Relaxed structures from a DFT study of these cases:
- a Si dangling bond (backed by two Ge and one O) with added NH2 near the interface of HfO2/SiO2 on Si0.75Ge0.25(001) strained to Si
- a Si dangling bond (backed by two Ge and one O) near the interface of HfO2/SiO2 on Si0.75Ge0.25(001) strained to Si

They can include metastable forms and reference structures, such as a clean host or a free molecule. Learned potentials proposed many of the starting structures, and made any amorphous part.

A periodic cell (Ge22H5Hf33NO130Si100), relaxed in r2SCAN:
291
Lattice="10.8885 0 0 0 10.8885 0 1.0626 -0.3853 38.1647" pbc="T T T"
O 2.849 2.748 0.07
O 8.289 8.14 0.123
Si 4.044 3.857 0.231
Si 9.468 9.263 0.211
Si 4.067 9.358 0.244
Si 1.592 1.74 0.325
Si 1.967 7.025 0.31
Si 7.202 6.967 0.408
Si 7.512 1.808 0.494
Si 9.149 3.571 0.497
Ge 2.824 0.03 1.51
Si 0.224 8.119 1.511
Si 8.502 0.042 1.639
Si 5.672 2.762 1.607
Ge 5.567 8.155 1.619
Ge 8.301 5.382 1.742
Si 3.052 5.483 1.651
Ge 0.068 2.74 1.769
Si 4.281 1.354 2.923
Ge 1.549 4.191 3.011
Si 9.795 6.781 2.977
Si 1.514 9.512 2.96
Ge 7 9.594 2.959
Si 6.908 4.08 3.135
Si 4.325 6.788 3.11
Si 9.759 1.28 3.176
Si 5.602 0.028 4.365
Ge 2.928 2.713 4.357
Si 8.338 2.702 4.428
Si 0.193 5.494 4.441
Si 2.903 8.189 4.364
Ge 8.385 8.152 4.351
Si 5.64 5.458 4.516
Si 0.253 10.828 4.466
Si 6.965 1.353 5.749
Si 1.58 1.352 5.804
Si 4.25 4.088 5.785
Si 9.725 4.083 5.783
Si 1.56 6.843 5.756
Si 7.029 6.818 5.825
Si 4.276 9.536 5.765
Si 9.732 9.508 5.773
Ge 8.348 -0.008 7.135
Ge 5.605 2.703 7.145
Si 2.958 0.028 7.166
Si 0.202 2.719 7.159
Ge 2.898 5.468 7.16
Si 8.4 5.462 7.173
Ge 11.06 8.136 7.17
Si 5.646 8.184 7.165
Si 9.727 1.359 8.526
Si 1.535 4.093 8.549
Ge 6.99 4.108 8.541
Si 4.307 6.808 8.545
Ge 1.56 9.555 8.543
Si 4.284 1.358 8.587
Si 9.715 6.788 8.6
Si 7 9.524 8.561
Si 5.682 0.017 9.934
Si 11.028 -0.009 9.912
Si 2.94 2.782 9.902
Si 5.623 5.457 9.945
Si 8.352 8.173 9.944
Ge 8.35 2.689 9.95
Si 11.087 5.436 9.951
Ge 2.953 8.163 9.957
Si 1.544 1.385 11.135
Si 9.693 4.101 11.288
Si 1.552 6.794 11.329
Si 6.976 6.818 11.291
Si 4.364 9.55 11.289
Si 6.993 1.332 11.398
Si 4.3 4.102 11.359
Si 9.687 9.533 11.354
Ge 2.949 0.095 12.512
Ge 11.048 2.647 12.55
Si 2.968 5.521 12.707
Ge 8.325 5.463 12.698
Si 11.087 8.169 12.684
Si 8.328 -0.035 12.802
Si 5.652 2.72 12.765
Ge 5.672 8.178 12.752
Ge 1.554 4.06 13.891
Si 1.636 9.584 13.881
Si 4.278 1.319 14.08
Si 9.759 1.307 14.071
Si 9.735 6.837 14.082
Si 6.975 4.09 14.167
Si 4.227 6.899 14.191
Ge 7.025 9.511 14.353
Si 2.633 2.491 15.237
Si 10.91 5.2 15.238
Si 0.537 0.165 15.306
Si 8.702 2.956 15.328
Si 3.248 8.757 15.36
Si 5.045 10.405 15.406
Si 5.83 5.746 15.453
Si 8.245 7.821 15.631
O 1.561 1.363 15.75
O 9.808 4.09 15.807
O 7.055 6.737 15.894
H 0.79 5.81 16.344
O 3.062 3.292 16.583
O 8.168 2.182 16.667
O 11.178 10.234 16.713
H 5.283 -0.051 16.813
O 2.464 8.637 16.831
O 5.106 5.399 16.875
O 8.891 8.062 17.128
Si 1.265 9.351 17.686
Si 2.59 3.368 18.127
O 6.471 3.545 18.053
Si 7.854 2.707 18.166
O 1.065 3.962 18.238
O 10.026 5.896 18.166
Si 5.308 4.645 18.28
Si 9.779 7.485 18.367
O 11.211 8.238 18.387
O 2.68 1.889 18.749
O 9.223 3.453 18.66
O 3.822 4.208 18.799
Si 10.499 4.476 18.812
O 1.951 10.253 18.843
O 7.443 1.492 19.126
O 5.942 5.572 19.451
Si 2.059 0.746 19.688
O 8.998 7.728 19.797
O 0.558 1.269 20.052
O 6.66 10.065 20.145
Si 7.525 0.541 20.416
O 10.726 4.723 20.384
O 9.12 0.25 20.604
O 2.92 0.56 21.039
Si 6.384 5.183 20.963
Si 10.383 1.026 21.218
O 7.828 4.526 21.235
Si 9.194 7.984 21.39
Hf 5.995 8.793 21.475
O 5.282 4.15 21.595
O 6.381 6.655 21.67
O 10.364 8.947 21.747
O 7.067 1.208 21.807
O 3.248 5.75 21.823
Hf 9.713 4.457 21.99
O 4.143 8.223 22.041
O 10.025 2.41 22.063
O 9.32 6.574 22.244
O 7.854 8.565 22.218
O 2.85 3.133 22.325
O 1.545 7.688 22.313
Si 3.886 4.357 22.35
O 11.038 0.273 22.499
Si 3.009 7.177 22.53
O 5.388 10.271 22.738
Hf 3.144 1.025 22.947
O 11.288 4.806 23.306
Hf 0.689 9.227 23.286
Hf 7.578 6.63 23.494
O 2.581 9.947 23.452
Hf 6.575 0.843 23.696
O 4.899 1.95 23.744
O 1.587 1.806 23.893
O 3.837 4.592 24.009
O 6.466 5.001 23.978
Hf 10.431 1.532 24.12
O 8.856 4.857 24.112
O 8.405 1.974 24.167
O 3.342 7.199 24.206
O 5.875 7.609 24.199
Hf 1.842 3.821 24.332
Hf 4.434 9.187 24.287
O 11.458 7.822 24.821
Hf 10.426 6.026 24.892
O 8.726 7.447 24.947
O 10.632 10.594 24.895
Hf 5.035 5.916 25.142
O 6.216 10.14 25.054
O 3.712 0.329 25.218
Hf 7.498 3.599 25.171
O 10.996 3.066 25.418
O 1.376 5.473 25.625
O 6.577 1.665 25.706
Hf 4.538 2.191 25.879
O 2.713 3.004 26.058
O 5.583 4.005 26.09
Hf 2.152 7.31 26.168
O 3.712 8.764 26.19
O 6.695 6.266 26.481
O 3.756 6.017 26.666
O 8.598 9.764 26.681
O 9.787 5.99 26.766
Hf 6.814 -0.253 26.919
Hf 8.294 7.581 26.942
Hf 10.518 10.411 26.949
O 1.453 0.767 27.01
O 1.278 9.113 27.028
O 7.993 3.751 27.063
Hf 3.017 10.466 27.064
O 9.922 1.445 27.192
Hf 0.938 2.708 27.315
O 4.689 0.883 27.512
O 6.492 8.809 27.72
Hf 6.506 4.91 28.05
O 1.938 6.894 28.228
O 9.972 7.942 28.175
O 7.264 1.126 28.35
O 10.388 3.908 28.357
Hf 8.874 2.49 28.533
O 2.24 3.785 28.477
O 4.902 3.662 28.614
Hf 3.376 5.466 28.65
O 8.021 6.167 28.705
Hf 9.955 5.851 28.906
O 5.221 6.382 29.006
O 2.772 9.708 29.026
O 10.618 10.328 29.034
Hf 0.833 8.507 29.136
Hf 5.596 1.873 29.362
O 0.926 1.862 29.504
O 7.297 3.464 29.56
Hf 5.762 8.321 29.554
O 5.407 10.476 29.819
O 3.729 1.498 30.057
O 11.065 6.936 30.272
O 9.278 1.878 30.429
Hf 2.359 2.964 30.356
O 2.905 5.109 30.537
O 7.381 8.199 30.529
Hf 10.9 0.487 30.74
Hf 3.604 10.35 30.681
O 9.535 4.667 30.883
O 0.922 9.359 31.045
O 4.405 8.465 31.059
O 5.85 2.5 31.396
Hf 7.927 3.243 31.547
O 1.946 0.853 31.758
O 1.054 3.687 31.801
Si 10.577 4.506 32.098
Si 7.709 8.399 32.098
O 3.501 3.377 32.229
O 7.067 4.927 32.223
Hf 11.164 7.868 32.301
O 9.881 0.09 32.433
O 2.392 7.212 32.422
O 9.171 7.84 32.363
O 7.461 9.948 32.473
Hf 2.513 5.184 32.613
Si 4.831 2.596 32.671
O 7.805 1.704 32.782
O 11.233 5.813 32.77
O 6.499 7.587 32.917
O 3.207 9.834 32.865
O 4.26 1.113 33.045
Si 8.407 0.245 33.073
Si 2.745 0.474 33.147
O 4.719 5.941 33.102
Hf 4.047 7.95 33.142
O 9.754 3.591 33.197
Si 6.369 5.934 33.242
O 5.442 3.315 34.005
O 11.189 8.715 34.096
O 1.916 0.782 34.461
O 2.42 5.17 34.575
O 8.261 0.074 34.701
O 7.181 5.826 34.655
Si 9.982 3.45 34.858
O 3.387 7.579 34.982
O 11.5 2.888 35.202
O 8.773 2.538 35.389
O 9.649 4.93 35.399
O 9.234 7.479 35.402
O 3.483 2.537 35.479
Si 5.106 2.804 35.532
Si 10.745 8.129 35.525
Si 1.946 1.964 35.581
Si 8.483 6.056 35.61
Si 2.412 6.416 35.605
Si 7.818 1.264 35.7
O 6.192 1.566 35.676
O 11.793 6.951 35.879
H 5.684 -0.366 36.685
O 5.437 3.791 36.788
O 10.808 9.197 36.779
H 6.824 9.321 36.765
O 1.844 1.273 37.041
N 5.884 9.591 37.015
O 2.811 5.832 37.073
O 7.874 5.959 37.112
O 8.165 0.796 37.194
H 10.697 3.619 37.337
O 3.986 7.877 38.016

A periodic cell (Ge22H5Hf33NO130Si100), relaxed in HSE06:
291
Lattice="10.8885 0 0 0 10.8885 0 1.0626 -0.3853 38.1647" pbc="T T T"
O 2.849 2.741 0.096
O 8.291 8.138 0.15
Si 4.042 3.847 0.246
Si 9.47 9.256 0.225
Si 1.595 1.732 0.34
Si 1.965 7.027 0.318
Si 4.063 9.358 0.256
Si 7.203 6.967 0.42
Si 7.506 1.804 0.514
Si 9.139 3.561 0.519
Ge 2.825 0.027 1.529
Si 0.224 8.114 1.524
Si 8.501 0.036 1.648
Si 5.669 2.758 1.625
Ge 5.563 8.153 1.63
Si 3.05 5.481 1.654
Ge 0.064 2.733 1.78
Ge 8.297 5.378 1.757
Si 4.281 1.351 2.937
Ge 1.546 4.19 3.015
Si 9.796 6.776 2.986
Si 1.511 9.507 2.971
Ge 6.997 9.592 2.967
Si 6.903 4.077 3.148
Si 4.321 6.782 3.118
Si 9.756 1.273 3.185
Si 5.6 0.024 4.373
Ge 2.924 2.712 4.362
Si 8.337 2.698 4.431
Si 0.19 5.49 4.447
Ge 8.383 8.148 4.355
Si 2.901 8.185 4.369
Si 5.636 5.455 4.524
Si 0.251 10.823 4.474
Si 1.577 1.349 5.808
Si 6.964 1.351 5.75
Si 4.246 4.085 5.788
Si 9.722 4.079 5.785
Si 1.557 6.841 5.756
Si 7.027 6.815 5.83
Si 4.274 9.533 5.768
Si 9.73 9.504 5.775
Ge 8.346 -0.01 7.134
Ge 5.602 2.7 7.144
Si 2.957 0.027 7.165
Si 0.199 2.717 7.159
Ge 2.895 5.467 7.16
Si 8.399 5.459 7.172
Ge 11.058 8.132 7.17
Si 5.644 8.182 7.165
Si 9.726 1.357 8.523
Si 1.531 4.091 8.546
Ge 6.987 4.106 8.539
Si 4.306 6.806 8.542
Ge 1.559 9.554 8.54
Si 4.281 1.355 8.586
Si 9.713 6.784 8.599
Si 6.997 9.522 8.558
Si 5.681 0.015 9.929
Si 11.025 -0.011 9.905
Ge 8.348 2.686 9.946
Si 2.937 2.781 9.895
Si 11.086 5.434 9.946
Si 5.62 5.456 9.939
Si 8.35 8.172 9.937
Ge 2.952 8.162 9.952
Si 1.541 1.384 11.123
Si 9.692 4.102 11.279
Si 1.551 6.793 11.322
Si 6.972 6.818 11.277
Si 4.365 9.55 11.283
Si 9.685 9.531 11.345
Si 6.989 1.329 11.393
Si 4.298 4.102 11.35
Ge 2.948 0.097 12.498
Ge 11.045 2.644 12.538
Si 2.971 5.526 12.695
Ge 8.321 5.466 12.682
Ge 5.674 8.177 12.742
Si 11.084 8.168 12.671
Si 8.327 -0.038 12.79
Si 5.648 2.72 12.752
Ge 1.555 4.062 13.872
Si 1.635 9.582 13.864
Si 4.276 1.32 14.067
Si 9.755 1.304 14.058
Si 6.971 4.092 14.146
Si 9.73 6.84 14.066
Si 4.229 6.899 14.182
Ge 7.026 9.508 14.341
Si 2.63 2.491 15.221
Si 10.901 5.198 15.214
Si 0.538 0.165 15.285
Si 8.694 2.956 15.306
Si 3.25 8.76 15.338
Si 5.836 5.746 15.441
Si 5.044 10.404 15.383
Si 8.245 7.82 15.622
O 1.557 1.365 15.718
O 9.797 4.09 15.77
O 7.058 6.737 15.876
H 0.77 5.802 16.328
O 8.158 2.193 16.649
O 3.048 3.287 16.571
O 11.188 10.24 16.694
H 5.282 -0.057 16.791
O 2.473 8.649 16.812
O 5.123 5.389 16.863
O 8.894 8.059 17.117
Si 1.275 9.361 17.666
Si 7.857 2.71 18.15
Si 2.583 3.374 18.113
O 6.468 3.533 18.059
O 1.065 3.978 18.231
O 10.04 5.91 18.166
Si 5.311 4.639 18.271
Si 9.789 7.497 18.355
O 11.219 8.25 18.363
O 9.221 3.47 18.629
O 2.663 1.901 18.743
O 3.821 4.209 18.777
Si 10.499 4.484 18.803
O 1.957 10.262 18.824
O 7.47 1.491 19.113
O 5.939 5.562 19.445
Si 2.052 0.75 19.675
O 9.02 7.746 19.789
O 11.437 1.253 20.045
O 6.657 10.074 20.132
Si 7.523 0.545 20.406
O 10.709 4.71 20.376
O 9.114 0.249 20.615
O 2.914 0.574 21.023
Si 6.373 5.185 20.961
Si 10.38 1.023 21.217
O 7.813 4.531 21.246
Si 9.193 7.983 21.385
Hf 5.99 8.794 21.455
O 5.267 4.163 21.595
O 6.367 6.657 21.661
O 7.056 1.212 21.791
O 3.238 5.763 21.832
O 10.351 8.942 21.78
Hf 9.703 4.458 21.986
O 4.147 8.23 22.042
O 10.025 2.407 22.058
O 9.31 6.569 22.229
O 7.844 8.553 22.197
O 2.844 3.151 22.331
O 1.552 7.709 22.314
Si 3.877 4.373 22.355
O 11.037 0.277 22.497
Si 3.011 7.193 22.534
O 5.411 10.256 22.737
Hf 3.127 1.038 22.931
O 11.268 4.803 23.31
Hf 0.694 9.238 23.293
O 2.591 9.962 23.445
Hf 7.569 6.633 23.484
Hf 6.572 0.848 23.682
O 4.882 1.935 23.732
O 1.579 1.822 23.88
O 3.833 4.603 24.009
O 6.462 5.009 23.987
Hf 10.43 1.545 24.111
O 8.846 4.865 24.107
O 8.399 1.984 24.162
O 3.343 7.214 24.206
O 5.873 7.607 24.206
Hf 1.836 3.832 24.336
Hf 4.439 9.195 24.288
O 11.455 7.831 24.823
Hf 10.417 6.034 24.887
O 8.719 7.439 24.941
O 10.636 10.614 24.897
O 6.214 10.156 25.055
O 3.707 0.331 25.232
Hf 7.491 3.608 25.176
Hf 5.035 5.918 25.151
O 10.999 3.064 25.42
O 1.368 5.486 25.614
O 6.567 1.679 25.685
Hf 4.53 2.188 25.866
O 2.707 3.008 26.052
O 5.577 4.008 26.094
Hf 2.149 7.317 26.171
O 3.703 8.774 26.187
O 6.691 6.27 26.49
O 3.747 6.027 26.669
O 8.605 9.767 26.681
O 9.782 5.999 26.764
Hf 6.821 -0.245 26.916
Hf 8.296 7.581 26.942
O 1.455 0.772 27.021
O 1.278 9.121 27.035
Hf 10.524 10.427 26.951
O 7.98 3.754 27.071
Hf 3.017 10.469 27.074
O 9.928 1.455 27.206
Hf 0.935 2.711 27.32
O 4.689 0.9 27.51
O 6.502 8.824 27.727
Hf 6.507 4.92 28.058
O 1.935 6.899 28.227
O 9.973 7.935 28.179
O 7.258 1.14 28.342
O 10.384 3.914 28.359
Hf 8.87 2.5 28.538
O 2.241 3.786 28.48
O 4.906 3.682 28.634
Hf 3.376 5.47 28.652
O 8.023 6.175 28.705
Hf 9.956 5.86 28.904
O 5.214 6.399 29.007
O 2.773 9.711 29.036
O 10.621 10.328 29.031
Hf 0.83 8.511 29.137
Hf 5.594 1.881 29.363
O 0.924 1.869 29.519
O 7.297 3.466 29.57
Hf 5.768 8.335 29.559
O 5.403 10.483 29.811
O 3.732 1.506 30.062
O 11.062 6.94 30.272
O 9.268 1.873 30.427
Hf 2.361 2.971 30.361
O 2.896 5.107 30.536
O 7.381 8.22 30.541
Hf 10.894 0.487 30.74
Hf 3.608 10.361 30.687
O 9.544 4.652 30.906
O 0.907 9.359 31.045
O 4.418 8.484 31.07
O 5.857 2.494 31.407
Hf 7.93 3.243 31.556
O 1.949 0.845 31.762
O 1.068 3.689 31.816
Si 10.589 4.499 32.117
Si 7.719 8.409 32.106
O 3.515 3.389 32.223
O 7.074 4.923 32.245
Hf 11.167 7.867 32.306
O 9.885 0.099 32.437
O 2.404 7.217 32.426
O 9.178 7.848 32.361
O 7.473 9.952 32.493
Hf 2.522 5.19 32.616
Si 4.832 2.598 32.675
O 7.82 1.709 32.792
O 11.247 5.813 32.766
O 6.516 7.59 32.923
O 3.214 9.841 32.869
O 4.253 1.12 33.044
Si 8.419 0.251 33.086
O 4.737 5.955 33.112
Hf 4.056 7.955 33.147
Si 2.744 0.475 33.152
O 9.782 3.591 33.226
Si 6.385 5.942 33.254
O 5.434 3.306 34.016
O 11.185 8.707 34.105
O 1.919 0.787 34.464
O 2.433 5.186 34.576
O 8.275 0.081 34.712
O 7.194 5.837 34.666
Si 9.998 3.447 34.883
O 3.401 7.59 34.986
O 11.513 2.885 35.236
O 8.792 2.532 35.405
O 9.651 4.922 35.424
O 9.249 7.469 35.42
O 3.491 2.521 35.497
Si 5.111 2.792 35.543
Si 10.755 8.125 35.536
Si 1.955 1.953 35.598
Si 8.491 6.054 35.627
Si 2.429 6.427 35.607
Si 7.829 1.266 35.712
O 6.205 1.564 35.678
O 11.811 6.959 35.885
H 5.668 10.507 36.678
O 5.438 3.77 36.804
O 10.813 9.185 36.795
H 6.807 9.301 36.766
N 5.879 9.588 37.031
O 1.861 1.254 37.052
O 2.823 5.845 37.076
O 7.877 5.964 37.124
O 8.163 0.806 37.21
H 10.678 3.604 37.356
O 3.972 7.888 38.039
